Relaxed point defects in Sc3Ga5O12 (P-1)

Each is one defect in a periodic cell, named by the atoms that it adds and removes. Nearby atoms may have rearranged, and its site needn't be the most stable one. Unless it was free, the lattice is the bulk crystal's, which may come from another functional.

One interstitial Sc atom (Ga30O72Sc19, charge +3), loosely relaxed in r2SCAN:
121
Lattice="-5.6465 1.9553 8.1173 -6.8681 5.2445 -8.0703 -10.9139 -7.2754 -0.0021" pbc="T T T"
O -6.034 4.553 -6.953
Ga -12.932 -0.058 -6.431
Ga -10.936 2.634 -6.434
O -14.168 1.596 -6.336
O -14.648 -1.016 -5.819
Ga -18.097 -2.037 -5.672
Sc -16.041 0.681 -5.734
O -9.27 2.467 -5.685
O -11.979 3.44 -5.131
O -17.585 -0.432 -4.922
O -12.502 0.504 -4.602
Ga -14.672 -2.251 -4.451
Sc -13.528 2.309 -4.369
Sc -5.741 2.268 -4.404
O -7.041 3.983 -4.295
O -7.668 1.238 -3.815
O -15.341 1.266 -3.772
Sc -8.916 3.193 -3.799
Ga -18.788 0.16 -3.63
O -13.012 -2.375 -3.48
O -9.872 4.917 -3.539
Ga -12.402 -0.611 -3.253
Sc -9.591 0.28 -3.35
O -15.772 -1.634 -3.103
O -8.006 -1.398 -3.113
O -2.712 1.871 -2.961
O -10.401 2.023 -2.98
Ga -15.325 0.016 -2.419
Ga -7.122 0.123 -2.366
O -5.473 2.697 -2.419
O -13.133 2.762 -2.425
Sc -9.491 -2.763 -2.285
Sc -17.333 -2.747 -2.281
O -10.83 -0.954 -2.305
O -18.695 -1.032 -2.208
O -13.544 -0.385 -1.753
O -8.274 3.627 -1.753
O -11.407 -3.662 -1.705
Ga -9.512 5.325 -1.676
O -21.417 -0.271 -1.596
O -5.585 -0.213 -1.587
Ga -3.855 2.425 -1.607
Ga -11.49 2.59 -1.617
Ga -12.731 -2.351 -1.329
O -8.587 0.676 -1.268
O -16.365 0.645 -1.057
O -14.323 -3.145 -0.954
O -6.318 -2.968 -1.006
O -10.98 4.255 -0.965
O -16.969 -2.189 -0.362
O -9.096 -2.154 -0.405
Ga -15.979 2.326 -0.372
Ga -8.169 2.343 -0.413
O -13.752 5.083 -0.356
Ga -11.275 -4.942 -0.307
Sc -2.314 -0.392 -0.267
Sc -17.965 -0.42 -0.242
Sc -10.116 -0.424 -0.212
O -11.402 1.33 -0.227
O -19.224 1.363 -0.156
O -3.619 1.355 -0.129
O -11.995 -1.48 0.204
O -19.801 -1.437 0.218
O -4.147 -1.435 0.199
Sc -21.068 0.339 0.311
Sc -13.251 0.33 0.297
O -14.28 2.06 0.282
O -9.625 -5.134 0.43
Ga -15.366 -2.464 0.441
Ga -7.44 -2.413 0.366
Sc -5.427 0.3 0.408
O -6.558 2.024 0.414
Ga -12.083 4.89 0.37
O -12.45 -4.216 0.938
O -17.089 2.943 0.981
O -9.28 2.95 0.962
O -14.823 -0.801 1.053
O -7.074 -0.746 1.086
O -9.792 0.231 1.643
O -1.955 0.287 1.636
Ga -8.763 4.62 1.613
Ga -13.886 -5.334 1.725
Ga -11.896 -2.624 1.73
O -17.604 0.203 1.683
Ga -10.758 1.919 1.72
O -11.972 3.604 1.727
O -15.172 -3.684 1.792
Sc -13.844 2.734 2.12
O -12.493 0.97 2.197
O -4.7 1.011 2.278
Sc -6.128 2.647 2.326
O -18.049 -2.849 2.445
O -10.23 -2.81 2.437
Ga -15.934 -0.101 2.392
Ga -8.157 -0.073 2.441
O -15.294 1.52 2.945
O -20.701 -1.96 3.012
O -12.965 -1.816 2.999
O -7.664 1.553 3.157
O -13.469 -4.76 3.521
O -10.441 2.412 3.576
Sc -14.497 -3.028 3.734
Ga -12.452 -0.16 3.69
Ga -4.621 -0.174 3.698
O -15.86 -1.291 3.845
O -8.025 -1.306 3.816
O -16.347 -3.978 4.32
Sc -17.681 -2.355 4.367
Sc -9.872 -2.252 4.375
Ga -8.846 2.145 4.462
O -10.887 -0.477 4.593
O -5.804 0.428 4.981
O -11.386 -3.44 5.145
O -14.089 -2.484 5.682
Ga -5.276 2.045 5.702
Sc -7.313 -0.723 5.801
O -8.697 0.95 5.878
O -9.207 -1.658 6.349
Ga -10.398 -0.021 6.433
Ga -12.435 -2.7 6.472
O -17.336 -4.588 7.012

One interstitial Ga atom (Ga31O72Sc18, charge +3), loosely relaxed in r2SCAN:
121
Lattice="-5.6465 1.9553 8.1173 -6.8681 5.2445 -8.0703 -10.9139 -7.2754 -0.0021" pbc="T T T"
O -11.509 0.99 -7.073
O -6.134 4.565 -6.99
Ga -12.972 -0.105 -6.377
Ga -11.023 2.665 -6.403
O -14.208 1.586 -6.298
O -14.699 -1.035 -5.846
Sc -16.062 0.672 -5.772
Ga -18.099 -2.091 -5.629
O -9.375 2.452 -5.614
O -9.81 -0.469 -4.956
O -17.642 -0.436 -4.959
O -12.111 3.306 -5.04
O -12.601 0.334 -4.522
Ga -14.611 -2.225 -4.423
Sc -5.74 2.218 -4.356
Sc -13.562 2.058 -4.253
O -7.131 3.934 -4.276
O -15.436 1.233 -3.76
O -7.584 1.264 -3.799
Ga -10.995 0.14 -3.679
Sc -8.945 2.896 -3.669
Ga -18.751 0.162 -3.609
O -13.059 -2.553 -3.507
O -9.909 4.709 -3.443
O -15.812 -1.625 -3.133
O -10.51 1.772 -2.923
Ga -15.301 -0.019 -2.379
Ga -7.45 0.028 -2.428
O -5.378 2.771 -2.416
Sc -17.346 -2.749 -2.315
Sc -9.487 -2.687 -2.316
O -10.918 -1.052 -2.265
O -13.235 2.703 -2.337
O -18.735 -1.048 -2.221
Sc -14.259 4.428 -2.104
O -11.353 -3.64 -1.783
Ga -14.632 -4.701 -1.698
Ga -12.647 -1.985 -1.707
O -8.298 3.607 -1.705
O -21.455 -0.341 -1.623
O -13.665 -0.333 -1.614
O -5.82 -0.278 -1.624
Ga -11.554 2.572 -1.618
Ga -9.535 5.257 -1.619
O -16.447 0.678 -1.095
O -8.538 0.707 -1.076
O -6.335 -2.995 -0.951
O -14.072 -3.109 -0.913
O -11.04 4.219 -0.925
Ga -11.142 -4.881 -0.455
O -16.894 -2.175 -0.409
O -9.059 -2.062 -0.403
Sc -10.189 -0.334 -0.399
Sc -2.364 -0.379 -0.29
Ga -16.05 2.302 -0.296
Ga -8.171 2.369 -0.342
O -13.823 5.108 -0.266
Sc -17.965 -0.445 -0.246
O -19.243 1.322 -0.155
O -11.471 1.395 -0.18
O -3.616 1.435 -0.162
O -11.994 -1.394 0.141
O -19.814 -1.478 0.22
O -4.211 -1.365 0.242
Sc -5.503 0.376 0.238
Ga -15.249 -2.388 0.335
Sc -21.081 0.295 0.305
Sc -13.309 0.355 0.285
O -9.548 -5.131 0.372
Ga -7.45 -2.388 0.425
O -14.388 2.078 0.434
O -6.513 2.112 0.421
Ga -12.143 4.836 0.435
O -12.166 -4.179 0.957
O -9.301 2.927 1.022
O -14.837 -0.782 1.128
O -7.034 -0.718 1.285
Ga -13.745 -4.972 1.356
Ga -11.738 -2.461 1.614
O -10.034 0.172 1.599
O -15.112 -3.69 1.72
O -17.622 0.172 1.663
Ga -10.87 1.937 1.699
Ga -8.825 4.614 1.663
O -2.108 0.334 1.777
O -12.058 3.577 1.785
O -12.57 0.969 2.256
Sc -13.957 2.647 2.337
Sc -6.128 2.703 2.308
O -10.124 -2.727 2.436
Ga -8.498 -0.169 2.377
Ga -15.983 -0.128 2.435
O -4.895 0.834 2.366
O -18.089 -2.89 2.452
O -20.786 -1.916 2.986
O -12.895 -1.923 2.968
O -7.614 1.345 3.124
Ga -6.092 -0.312 3.319
Ga -3.3 0.535 3.269
O -13.549 -4.972 3.485
O -10.377 2.393 3.538
Ga -12.415 -0.235 3.662
Sc -14.496 -3.012 3.76
O -15.83 -1.39 3.808
O -7.915 -1.263 3.817
O -16.316 -4.077 4.278
Sc -17.683 -2.337 4.397
Sc -9.887 -2.322 4.429
Ga -8.814 2.075 4.439
O -10.816 -0.5 4.549
O -13.592 0.357 4.973
O -11.492 -3.412 5.108
O -5.933 0.338 5.053
O -8.3 3.728 5.142
O -14.132 -2.516 5.683
Ga -5.327 1.964 5.692
O -8.759 0.944 5.929
O -9.279 -1.677 6.397
Ga -10.498 -0.008 6.41
Ga -12.506 -2.709 6.519
O -17.34 -4.592 7.045

One interstitial Ga atom (Ga31O72Sc18, charge +1), loosely relaxed in r2SCAN:
121
Lattice="-5.6465 1.9553 8.1173 -6.8681 5.2445 -8.0703 -10.9139 -7.2754 -0.0021" pbc="T T T"
Ga -12.917 0.574 -7.09
O -6.131 4.515 -6.989
Ga -10.769 2.838 -6.459
Ga -18.174 -2.116 -5.665
O -14.915 -1.209 -5.71
Sc -16.099 0.652 -5.749
O -9.169 2.532 -5.646
Ga -12.962 -0.924 -5.376
O -11.928 3.389 -5.116
O -17.653 -0.482 -4.964
O -9.852 -0.429 -4.977
Ga -14.945 -2.423 -4.292
Sc -5.802 2.17 -4.337
Sc -13.527 2.254 -4.337
O -7.06 3.956 -4.247
O -12.587 0.473 -4.099
O -13.11 -2.315 -3.766
O -15.377 1.25 -3.789
O -7.62 1.251 -3.783
Ga -18.821 0.099 -3.652
Sc -8.912 3.025 -3.689
Ga -10.865 0.248 -3.563
O -9.899 4.798 -3.51
O -15.897 -1.581 -3.004
O -2.676 1.895 -3.005
O -10.413 1.89 -2.884
Sc -9.55 -2.705 -2.356
Ga -15.267 0.042 -2.38
Ga -7.471 0.016 -2.408
O -13.173 2.845 -2.403
O -5.357 2.79 -2.428
Sc -17.385 -2.769 -2.226
O -18.736 -1.06 -2.2
O -10.905 -1.029 -2.227
O -11.456 -3.602 -1.81
Ga -12.642 -1.936 -1.744
O -8.308 3.609 -1.693
Ga -9.558 5.302 -1.67
Ga -14.627 -4.695 -1.638
O -5.874 -0.365 -1.595
O -21.454 -0.301 -1.6
O -13.658 -0.318 -1.585
Ga -11.552 2.579 -1.587
O -8.595 0.683 -1.093
O -14.119 -3.01 -1.047
O -16.367 0.74 -1.036
O -11.031 4.238 -0.93
O -6.265 -3.195 -0.779
O -9.106 -2.119 -0.466
Ga -11.277 -4.837 -0.403
O -16.883 -2.147 -0.382
O -19.3 1.29 -0.353
Ga -15.787 2.403 -0.437
O -13.818 5.117 -0.403
Sc -10.159 -0.393 -0.266
Sc -2.308 -0.31 -0.34
Ga -8.208 2.334 -0.348
Sc -17.946 -0.412 -0.25
O -11.417 1.361 -0.181
O -3.621 1.421 -0.202
O -4.157 -1.325 0.14
O -19.817 -1.438 0.222
O -11.972 -1.441 0.178
Ga -15.227 -2.415 0.34
Ga -7.504 -2.264 0.332
Sc -21.128 0.301 0.316
Sc -13.231 0.319 0.299
Sc -5.463 0.398 0.263
O -9.638 -5.129 0.39
O -14.207 2.087 0.396
O -6.541 2.117 0.389
Ga -12.193 4.818 0.403
O -12.423 -4.264 0.946
O -16.775 3.136 0.937
O -9.333 2.946 0.991
O -14.742 -0.801 1.12
O -7.031 -0.666 1.1
Ga -11.899 -2.611 1.626
O -2.022 0.241 1.615
Ga -8.812 4.619 1.615
Ga -13.893 -5.338 1.698
O -15.142 -3.669 1.711
O -7.431 -3.459 1.748
O -9.832 0.209 1.661
Ga -10.807 1.905 1.731
O -17.54 -0.244 1.751
O -12.057 3.559 1.771
O -4.706 0.987 2.218
O -12.526 0.956 2.272
Sc -13.925 2.652 2.329
Sc -6.108 2.661 2.306
O -18.118 -2.925 2.442
O -10.258 -2.838 2.411
Ga -15.848 -0.155 2.429
Ga -8.184 -0.063 2.424
O -12.938 -1.882 2.976
O -9.903 5.214 2.992
O -7.652 1.551 3.134
O -13.531 -4.833 3.532
O -10.448 2.363 3.582
Sc -14.502 -3.045 3.683
Ga -12.435 -0.234 3.684
Ga -4.603 -0.18 3.661
O -15.841 -1.352 3.832
O -8.034 -1.299 3.796
O -16.349 -3.971 4.266
Sc -17.701 -2.291 4.304
Sc -9.86 -2.292 4.337
Ga -8.828 2.193 4.412
O -10.929 -0.576 4.659
O -5.79 0.463 4.93
O -13.644 0.361 4.969
O -11.403 -3.48 5.055
O -14.159 -2.491 5.629
Sc -7.333 -0.645 5.723
Ga -5.272 2.081 5.661
O -8.744 1.014 5.846
Ga -12.511 -2.741 6.312
O -9.184 -1.615 6.291
Ga -10.43 -0.008 6.426
O -17.328 -4.528 6.964

One interstitial Ga atom (Ga31O72Sc18, charge +2, atomic moments summing to 0.8 μB), loosely relaxed in r2SCAN:
121
Lattice="-5.6465 1.9553 8.1173 -6.8681 5.2445 -8.0703 -10.9139 -7.2754 -0.0021" pbc="T T T"
Ga -12.965 0.647 -7.177
O -6.122 4.517 -6.972
Ga -10.784 2.812 -6.445
Ga -18.187 -2.124 -5.661
O -14.843 -1.192 -5.7
Sc -16.118 0.653 -5.742
O -9.181 2.515 -5.646
Ga -12.983 -1.016 -5.268
O -11.939 3.401 -5.117
O -17.645 -0.494 -4.961
O -9.797 -0.434 -4.961
Ga -14.985 -2.444 -4.279
O -12.511 0.489 -4.306
Sc -5.797 2.159 -4.328
Sc -13.529 2.281 -4.34
O -7.059 3.954 -4.242
O -13.129 -2.331 -3.763
O -15.36 1.246 -3.799
O -7.614 1.252 -3.775
Ga -18.823 0.094 -3.658
Sc -8.912 3.024 -3.691
Ga -10.835 0.252 -3.584
O -9.894 4.802 -3.513
O -15.91 -1.575 -3
O -2.68 1.887 -3.004
O -10.432 1.896 -2.899
Sc -9.558 -2.697 -2.37
Ga -15.263 0.045 -2.384
Ga -7.467 0.009 -2.407
O -13.17 2.822 -2.408
O -5.344 2.802 -2.429
Sc -17.392 -2.781 -2.217
O -18.737 -1.052 -2.195
O -10.92 -1.02 -2.249
O -11.457 -3.601 -1.809
Ga -12.64 -1.94 -1.728
O -8.314 3.607 -1.69
Ga -9.558 5.299 -1.673
Ga -14.621 -4.701 -1.629
O -5.878 -0.379 -1.579
O -21.445 -0.292 -1.601
O -13.628 -0.295 -1.628
Ga -11.546 2.584 -1.583
O -14.125 -3.005 -1.052
O -16.371 0.737 -1.051
O -8.603 0.676 -1.102
O -11.028 4.243 -0.927
O -6.278 -3.211 -0.759
O -9.126 -2.128 -0.468
Ga -11.273 -4.839 -0.401
O -16.898 -2.138 -0.365
Ga -15.803 2.386 -0.413
O -13.806 5.113 -0.393
Sc -17.947 -0.407 -0.28
Sc -10.167 -0.388 -0.269
Sc -2.305 -0.319 -0.332
O -19.294 1.323 -0.314
Ga -8.21 2.323 -0.35
O -11.416 1.366 -0.179
O -3.621 1.41 -0.2
O -4.158 -1.357 0.149
O -19.81 -1.424 0.227
O -11.979 -1.438 0.174
Ga -15.233 -2.418 0.337
Ga -7.527 -2.247 0.328
Sc -21.142 0.291 0.313
Sc -13.231 0.327 0.285
Sc -5.461 0.386 0.277
O -9.634 -5.135 0.399
O -14.219 2.088 0.405
O -6.541 2.107 0.382
Ga -12.182 4.818 0.414
O -12.42 -4.264 0.947
O -9.322 2.944 0.998
O -16.819 3.066 0.999
O -14.756 -0.792 1.092
O -7.037 -0.675 1.116
Ga -11.9 -2.608 1.625
O -2.029 0.238 1.62
Ga -8.807 4.619 1.61
Ga -13.894 -5.338 1.697
O -15.144 -3.668 1.706
O -7.416 -3.491 1.732
O -17.519 -0.013 1.708
O -9.83 0.206 1.658
Ga -10.8 1.902 1.736
O -12.045 3.558 1.778
O -4.711 0.998 2.222
O -12.52 0.948 2.264
Sc -13.901 2.651 2.333
Sc -6.114 2.673 2.294
O -18.096 -2.872 2.425
O -10.258 -2.839 2.419
Ga -15.822 -0.134 2.421
Ga -8.188 -0.052 2.435
O -12.944 -1.881 2.972
O -9.909 5.212 2.981
O -7.65 1.563 3.136
O -13.529 -4.828 3.529
O -10.451 2.349 3.593
Sc -14.508 -3.046 3.672
Ga -12.429 -0.236 3.682
Ga -4.599 -0.171 3.662
O -15.862 -1.343 3.809
O -8.034 -1.302 3.802
O -16.353 -3.975 4.263
Sc -17.697 -2.316 4.321
Sc -9.857 -2.298 4.353
Ga -8.83 2.182 4.422
O -10.934 -0.594 4.674
O -5.789 0.454 4.94
O -13.634 0.349 4.976
O -11.405 -3.49 5.069
O -14.179 -2.495 5.626
Sc -7.326 -0.655 5.744
Ga -5.273 2.078 5.66
O -8.741 1 5.852
Ga -12.53 -2.736 6.293
O -9.19 -1.625 6.321
Ga -10.42 -0.004 6.426
O -17.324 -4.532 6.97

O in place of one Sc atom (Ga30O73Sc17, charge +1), loosely relaxed in r2SCAN:
120
Lattice="-5.6465 1.9553 8.1173 -6.8681 5.2445 -8.0703 -10.9139 -7.2754 -0.0021" pbc="T T T"
O -6.095 4.557 -6.95
O -14.061 1.607 -6.366
Ga -10.969 2.648 -6.431
Ga -12.983 -0.089 -6.346
O -14.558 -1.137 -5.896
Ga -18.166 -2.105 -5.633
O -9.316 2.432 -5.645
O -12.009 3.367 -5.082
O -9.778 -0.455 -4.932
O -17.594 -0.546 -4.82
O -12.566 0.413 -4.519
Ga -14.613 -2.204 -4.43
Sc -13.604 2.164 -4.347
Sc -5.741 2.24 -4.349
O -7.105 3.933 -4.257
O -7.577 1.278 -3.794
Ga -10.98 0.176 -3.659
Sc -8.946 2.976 -3.7
Ga -18.835 0.125 -3.615
O -15.345 1.34 -3.633
O -13.044 -2.507 -3.521
O -9.924 4.763 -3.487
O -15.794 -1.615 -3.113
O -10.465 1.807 -2.927
O -2.649 1.819 -2.924
Ga -15.279 0.019 -2.398
Ga -7.427 0.04 -2.419
O -13.143 2.795 -2.408
O -5.372 2.787 -2.4
Sc -17.347 -2.744 -2.29
Sc -9.5 -2.682 -2.338
O -18.736 -1.057 -2.19
O -10.91 -1.023 -2.234
O -11.397 -3.613 -1.747
Ga -12.657 -1.949 -1.735
O -16.085 3.561 -1.714
O -8.287 3.61 -1.707
Ga -9.546 5.293 -1.66
Ga -14.654 -4.72 -1.613
O -13.648 -0.311 -1.601
O -5.793 -0.279 -1.642
Ga -11.521 2.559 -1.601
O -21.42 -0.284 -1.528
O -16.409 0.663 -1.056
O -8.565 0.701 -1.098
O -14.095 -3.067 -0.929
O -11.003 4.221 -0.924
Ga -11.479 -4.84 -0.419
O -16.89 -2.16 -0.39
O -9.054 -2.123 -0.421
O -13.769 5.099 -0.38
Sc -10.129 -0.379 -0.296
Sc -2.346 -0.401 -0.271
Ga -16 2.318 -0.327
Ga -8.166 2.357 -0.347
Sc -17.956 -0.418 -0.238
O -19.269 1.339 -0.171
O -11.43 1.365 -0.166
O -3.621 1.378 -0.165
O -19.82 -1.448 0.245
O -11.99 -1.433 0.166
O -4.178 -1.421 0.188
Sc -5.479 0.337 0.285
Sc -13.287 0.352 0.292
Ga -15.266 -2.444 0.392
Ga -7.407 -2.405 0.357
Sc -21.036 0.296 0.447
O -14.355 2.061 0.449
O -6.528 2.085 0.435
Ga -12.134 4.844 0.413
O -9.732 -4.793 0.576
O -12.464 -4.328 1.03
O -17.113 2.931 1.029
O -9.301 2.95 1.006
O -7.037 -0.743 1.103
O -14.78 -0.819 1.164
Ga -12.078 -2.616 1.533
O -17.558 0.209 1.645
O -9.823 0.18 1.65
O -2.009 0.237 1.646
Ga -10.79 1.899 1.731
Ga -8.803 4.621 1.669
Ga -13.968 -5.404 1.763
O -15.146 -3.687 1.777
O -12.036 3.582 1.776
O -9.631 -4.314 1.887
O -10.197 -3.054 2.1
O -12.505 0.945 2.257
O -4.73 0.953 2.265
O -18.066 -2.876 2.445
Ga -15.945 -0.111 2.438
Ga -8.174 -0.097 2.424
Sc -13.907 2.649 2.356
Sc -6.117 2.642 2.351
O -20.753 -1.934 3.021
O -12.835 -1.936 3.024
O -7.655 1.519 3.156
O -13.54 -4.84 3.565
O -10.407 2.41 3.567
Ga -12.364 -0.229 3.687
Ga -4.643 -0.241 3.701
Sc -14.507 -3.054 3.769
O -15.841 -1.351 3.83
O -8.066 -1.345 3.79
O -16.33 -4.01 4.326
Sc -9.802 -2.393 4.439
Sc -17.7 -2.315 4.364
O -10.793 -0.553 4.549
Ga -8.829 2.138 4.457
O -13.582 0.362 4.969
O -5.803 0.432 4.991
O -11.441 -3.458 5.107
O -14.147 -2.514 5.724
Ga -5.243 2.04 5.716
Sc -7.328 -0.733 5.774
O -8.733 0.952 5.885
Ga -10.453 -0.01 6.381
Ga -12.472 -2.725 6.47
O -17.254 -4.58 7.094
O -11.945 -1.057 7.101

O in place of one Sc atom (Ga30O73Sc17, charge -1), loosely relaxed in r2SCAN:
120
Lattice="-5.6465 1.9553 8.1173 -6.8681 5.2445 -8.0703 -10.9139 -7.2754 -0.0021" pbc="T T T"
O -6.119 4.572 -6.946
Ga -12.973 -0.055 -6.357
O -13.978 1.636 -6.356
Ga -10.976 2.639 -6.44
O -14.54 -1.149 -5.887
Ga -18.19 -2.11 -5.603
O -9.323 2.423 -5.636
O -15.117 -3.891 -5.067
O -11.983 3.379 -5.076
O -9.776 -0.458 -4.927
O -17.643 -0.703 -4.649
O -12.556 0.408 -4.509
Ga -14.596 -2.202 -4.414
Sc -13.606 2.16 -4.394
Sc -5.756 2.235 -4.324
O -7.13 3.855 -4.267
O -7.588 1.247 -3.788
Ga -10.98 0.171 -3.654
Sc -8.953 2.966 -3.684
Ga -18.854 0.098 -3.605
O -15.323 1.349 -3.601
O -13.013 -2.514 -3.519
O -9.92 4.769 -3.464
O -15.693 -1.654 -3.031
O -10.466 1.799 -2.907
O -2.677 1.827 -2.938
Sc -17.35 -2.665 -2.358
Ga -15.258 0.015 -2.384
Ga -7.439 0.018 -2.405
O -13.135 2.806 -2.42
O -5.397 2.812 -2.39
Sc -9.498 -2.693 -2.336
O -10.9 -1.027 -2.232
O -18.784 -1.033 -2.119
O -11.385 -3.626 -1.748
Ga -12.648 -1.965 -1.717
O -16.088 3.552 -1.738
O -8.287 3.626 -1.706
Ga -14.668 -4.701 -1.618
O -13.617 -0.302 -1.588
O -5.795 -0.292 -1.644
Ga -11.533 2.563 -1.595
Ga -9.555 5.309 -1.621
O -21.449 -0.273 -1.496
O -8.56 0.722 -1.095
O -16.408 0.646 -1.048
O -14.096 -3.063 -0.929
O -11.014 4.224 -0.908
O -9.018 -2.074 -0.473
Ga -11.363 -4.847 -0.378
O -16.907 -2.164 -0.403
Ga -15.979 2.309 -0.351
Ga -8.153 2.379 -0.35
O -13.778 5.101 -0.391
Sc -10.121 -0.383 -0.3
Sc -2.343 -0.386 -0.288
Sc -17.978 -0.422 -0.22
O -19.26 1.347 -0.174
O -11.427 1.371 -0.16
O -3.641 1.38 -0.181
O -11.976 -1.433 0.173
O -4.18 -1.429 0.176
O -19.851 -1.432 0.277
Sc -13.276 0.332 0.306
Sc -5.483 0.324 0.287
Ga -15.275 -2.434 0.373
Ga -7.424 -2.442 0.373
O -14.336 2.053 0.44
O -6.528 2.076 0.442
Ga -12.148 4.863 0.423
O -9.639 -4.776 0.461
Sc -21.074 0.385 0.481
O -12.462 -4.311 0.998
O -17.068 2.916 1.014
O -9.296 2.961 1.009
O -7.04 -0.748 1.093
O -14.799 -0.811 1.154
Ga -11.954 -2.634 1.565
O -9.82 0.196 1.645
O -2.028 0.229 1.632
Ga -13.942 -5.379 1.732
O -17.565 0.219 1.653
Ga -10.79 1.907 1.726
Ga -8.818 4.638 1.686
O -15.162 -3.681 1.76
O -12.041 3.585 1.777
O -9.885 -4.392 1.89
O -10.132 -2.927 2.086
O -12.503 0.944 2.261
O -4.729 0.958 2.259
Sc -6.112 2.646 2.348
Ga -15.956 -0.108 2.438
Ga -8.171 -0.097 2.412
Sc -13.915 2.645 2.352
O -18.077 -2.879 2.457
O -12.861 -1.924 2.99
O -7.658 1.524 3.152
O -13.56 -4.84 3.557
O -10.415 2.403 3.563
Sc -14.493 -3.043 3.74
Ga -12.37 -0.245 3.682
Ga -4.627 -0.229 3.7
O -15.842 -1.356 3.82
O -8.055 -1.331 3.785
O -16.329 -4.012 4.32
Sc -9.802 -2.431 4.354
Sc -17.695 -2.322 4.385
Ga -8.836 2.14 4.449
O -10.795 -0.577 4.535
O -13.581 0.351 4.96
O -5.803 0.434 4.984
O -11.446 -3.462 5.087
O -14.136 -2.519 5.696
Ga -5.255 2.041 5.719
Sc -7.34 -0.747 5.758
O -8.741 0.952 5.873
Ga -10.457 -0.033 6.371
Ga -12.465 -2.731 6.456
O -17.296 -4.566 7.057
O -11.95 -1.063 7.09

O in place of one Sc atom (Ga30O73Sc17, charge -3), loosely relaxed in r2SCAN:
120
Lattice="-5.6465 1.9553 8.1173 -6.8681 5.2445 -8.0703 -10.9139 -7.2754 -0.0021" pbc="T T T"
O -6.129 4.532 -6.969
O -11.308 1.039 -6.8
Ga -10.915 2.754 -6.359
Ga -12.906 -0.058 -6.288
Sc -16.025 0.543 -5.883
O -14.558 -0.919 -5.76
Ga -18.131 -2.115 -5.684
O -9.245 2.523 -5.623
O -17.639 -0.468 -4.989
O -12.008 3.439 -5.026
O -9.8 -0.48 -4.902
Ga -14.582 -2.213 -4.495
O -12.575 0.477 -4.442
Sc -5.769 2.261 -4.371
Sc -13.593 2.232 -4.333
O -7.093 3.938 -4.253
O -15.393 1.261 -3.761
O -7.59 1.256 -3.803
Ga -18.813 0.111 -3.668
Sc -8.895 2.974 -3.678
Ga -10.98 0.183 -3.634
O -13.051 -2.534 -3.515
O -9.923 4.723 -3.437
O -15.764 -1.644 -3.161
O -10.468 1.824 -2.912
O -2.682 1.792 -2.922
Ga -15.276 -0.016 -2.42
Ga -7.458 0.04 -2.403
O -5.377 2.743 -2.412
O -13.184 2.792 -2.383
Sc -17.285 -2.717 -2.275
Sc -9.535 -2.694 -2.313
O -18.681 -1.149 -2.311
O -10.935 -1.014 -2.221
O -21.223 -0.303 -1.776
O -11.431 -3.624 -1.748
Ga -12.666 -1.995 -1.694
O -8.244 3.531 -1.719
Ga -14.657 -4.724 -1.605
O -13.64 -0.326 -1.614
O -5.838 -0.289 -1.59
Ga -11.549 2.561 -1.595
O -16.18 3.546 -1.638
Ga -9.463 5.187 -1.598
O -11.673 -6.504 -1.052
O -16.407 0.544 -1.098
O -8.599 0.699 -1.085
O -14.169 -3.051 -0.953
O -6.426 -3.017 -1.034
O -20.251 0.579 -1.022
O -11.03 4.213 -0.926
O -16.932 -2.132 -0.39
O -9.09 -2.044 -0.438
Ga -11.232 -4.84 -0.329
Sc -10.195 -0.383 -0.281
Sc -2.328 -0.367 -0.262
Sc -18.229 -0.348 -0.298
Ga -16.322 2.224 -0.279
Ga -8.178 2.333 -0.316
O -13.812 5.084 -0.35
O -11.496 1.366 -0.166
O -3.66 1.376 -0.155
O -18.469 1.72 -0.11
O -19.687 -1.72 0.146
O -12.011 -1.441 0.199
O -4.2 -1.399 0.217
O -9.584 -4.77 0.316
Sc -13.37 0.335 0.29
Sc -5.496 0.322 0.333
Ga -15.323 -2.425 0.386
Ga -7.482 -2.419 0.36
O -14.518 1.988 0.444
Ga -12.129 4.886 0.432
O -6.553 2.057 0.483
O -12.457 -4.263 0.969
O -9.332 2.891 1.029
O -7.068 -0.76 1.143
O -14.827 -0.825 1.182
Ga -11.86 -2.624 1.64
Ga -13.911 -5.342 1.719
O -17.639 0.143 1.702
O -9.855 0.203 1.656
O -2.039 0.245 1.658
Ga -10.85 1.89 1.74
Ga -8.803 4.583 1.658
O -15.201 -3.694 1.754
O -7.306 -3.59 1.773
O -12.078 3.544 1.757
O -12.563 0.954 2.256
O -4.725 0.959 2.303
Sc -13.999 2.651 2.288
Ga -16.009 -0.125 2.438
Sc -6.119 2.62 2.4
O -18.099 -2.946 2.508
O -10.238 -2.843 2.452
Ga -8.232 -0.129 2.452
O -20.741 -1.949 3.007
O -12.931 -1.883 2.969
O -7.671 1.477 3.2
O -13.532 -4.814 3.527
O -10.436 2.411 3.573
Sc -14.498 -3.013 3.707
Ga -12.443 -0.239 3.691
O -15.889 -1.357 3.829
Ga -4.634 -0.175 3.784
O -8.072 -1.315 3.87
O -16.319 -4.022 4.347
Sc -9.923 -2.372 4.393
Sc -17.707 -2.333 4.414
Ga -8.87 2.113 4.475
O -10.854 -0.512 4.562
O -13.627 0.384 4.979
O -11.496 -3.474 5.11
O -5.772 0.462 5.117
O -14.153 -2.439 5.601
Ga -16.142 -5.17 5.802
Sc -7.411 -0.756 5.851
O -8.785 0.939 5.916
Ga -10.536 -0.056 6.423
Ga -12.619 -2.881 6.533
